Relaxed structures: Fm-3m ScSe(100) on Pnma Sb2S3(101)

4 cells of ScSe(100) on 1 of Sb2S3(101), with [011] along [010]; the film is strained by +3.9% and −0.5% in the plane and −0.3% along its normal. The learned potential PET-MAD placed the film on the substrate, for up to three pairs of terminations. DFT then relaxed up to 6 Å on each side of the interface, with the rest of the substrate held and the rest of the film rigid, and the same atoms of each slab alone.

The interface (36 S, 24 Sb, 20 Sc and 20 Se atoms), relaxed in r2SCAN+rVV10:
100
Lattice="3.8389 0 0 0 16.0262 0 0 0 51.2" pbc="T T F"
S 2.878 14.323 6.891
S 0.963 11.507 8.21
Sb 0.959 13.998 8.468
S 0.954 8.05 8.609
Sb 2.872 6.458 8.961
Sb 2.887 10.725 9.902
S 0.957 4.126 9.979
Sb 2.879 2.115 10.462
S 2.88 12.975 10.862
S 0.958 0.448 11.246
S 2.874 6.793 11.422
S 0.963 10.221 11.987
Sb 0.95 5.087 12.241
S 2.881 3.066 12.719
Sb 0.956 12.537 12.821
Sb 0.96 0.814 13.758
S 2.879 15.173 13.896
Sb 2.879 9.296 14.217
S 2.879 11.801 14.543
S 2.879 6.206 14.869
S 0.96 9.19 15.887
S 0.96 3.594 16.213
Sb 0.96 6.1 16.539
S 0.96 0.222 16.859
Sb 2.879 14.581 16.998
Sb 2.879 2.832 17.922
S 0.96 12.333 18.005
Sb 2.879 10.304 18.474
S 2.879 5.137 18.807
S 0.96 8.61 19.27
S 2.879 14.956 19.497
S 0.96 2.402 19.96
Sb 0.96 13.263 20.293
Sb 0.96 4.708 20.845
S 2.879 11.233 20.762
Sb 0.96 8.985 21.769
S 2.879 7.317 21.908
Sb 2.879 1.44 22.228
S 2.879 3.946 22.554
S 2.879 14.377 22.881
S 0.96 1.334 23.898
S 0.96 11.765 24.225
Sb 0.96 14.271 24.551
S 0.96 8.393 24.871
Sb 2.879 6.726 25.01
Sb 2.878 10.972 25.954
S 0.962 4.195 26.156
Sb 2.867 2.304 26.714
S 2.873 13.32 26.841
S 2.885 6.993 27.499
S 0.955 0.501 27.648
S 0.955 10.572 27.846
Sb 0.994 5.363 28.378
Sb 0.963 12.796 28.8
S 2.869 3.27 28.982
Sb 0.956 1.096 30.015
Sb 2.829 9.176 30.314
S 2.877 11.829 30.508
S 2.865 15.486 30.692
S 2.819 6.42 30.835
Sc 0.901 7.529 31.919
Sc 2.84 11.226 32.899
Se 0.921 1.348 33.384
Se 0.925 13.339 33.422
Sc 2.846 15.398 33.385
Se 0.914 5.154 33.537
Sc 2.835 3.287 33.712
Se 0.919 9.537 33.662
Sc 0.923 1.29 36.135
Sc 0.922 5.356 36.184
Se 2.842 7.336 36.182
Se 2.843 11.372 36.174
Sc 0.925 13.366 36.16
Se 2.843 15.334 36.151
Se 2.842 3.302 36.28
Sc 0.924 9.318 36.266
Se 0.923 1.329 38.916
Sc 2.842 3.332 38.916
Se 0.923 5.335 38.916
Sc 2.842 7.339 38.916
Se 0.923 9.342 38.916
Sc 2.842 11.345 38.916
Se 0.923 13.348 38.916
Sc 2.842 15.352 38.916
Se 2.84 3.322 41.559
Se 2.84 7.329 41.559
Se 2.84 11.335 41.559
Se 2.84 15.342 41.559
Sc 0.923 1.319 41.682
Sc 0.923 5.325 41.682
Sc 0.923 9.332 41.682
Sc 0.923 13.338 41.682
Sc 2.841 3.322 44.12
Sc 2.841 7.329 44.12
Sc 2.841 11.335 44.12
Sc 2.841 15.342 44.12
Se 0.922 1.318 44.449
Se 0.922 5.325 44.449
Se 0.922 9.331 44.449
Se 0.922 13.338 44.449

The strained slab of Fm-3m ScSe(100) alone (20 Sc and 20 Se atoms), relaxed in r2SCAN+rVV10:
40
Lattice="3.8389 0 0 0 16.0262 0 0 0 25.6" pbc="T T F"
Se 1.063 1.304 7.21
Se 1.063 5.311 7.21
Se 1.063 9.318 7.209
Se 1.063 13.324 7.209
Sc 2.982 3.308 7.6
Sc 2.982 7.314 7.6
Sc 2.982 11.32 7.6
Sc 2.982 15.327 7.6
Sc 1.064 1.308 10
Sc 1.064 5.315 10
Sc 1.064 9.322 10
Sc 1.064 13.328 10
Se 2.983 3.312 10.16
Se 2.983 7.319 10.16
Se 2.983 11.325 10.16
Se 2.983 15.332 10.16
Se 1.064 1.319 12.805
Sc 2.984 3.322 12.805
Se 1.064 5.325 12.805
Sc 2.984 7.328 12.805
Se 1.064 9.332 12.805
Sc 2.984 11.335 12.805
Se 1.064 13.338 12.805
Sc 2.984 15.341 12.805
Se 2.982 3.312 15.447
Se 2.982 7.319 15.447
Se 2.982 11.325 15.447
Se 2.982 15.332 15.447
Sc 1.065 1.308 15.571
Sc 1.065 5.315 15.571
Sc 1.065 9.322 15.571
Sc 1.065 13.328 15.571
Sc 2.983 3.312 18.008
Sc 2.983 7.318 18.008
Sc 2.983 11.325 18.008
Sc 2.983 15.331 18.008
Se 1.064 1.308 18.338
Se 1.064 5.314 18.338
Se 1.064 9.321 18.338
Se 1.064 13.327 18.338
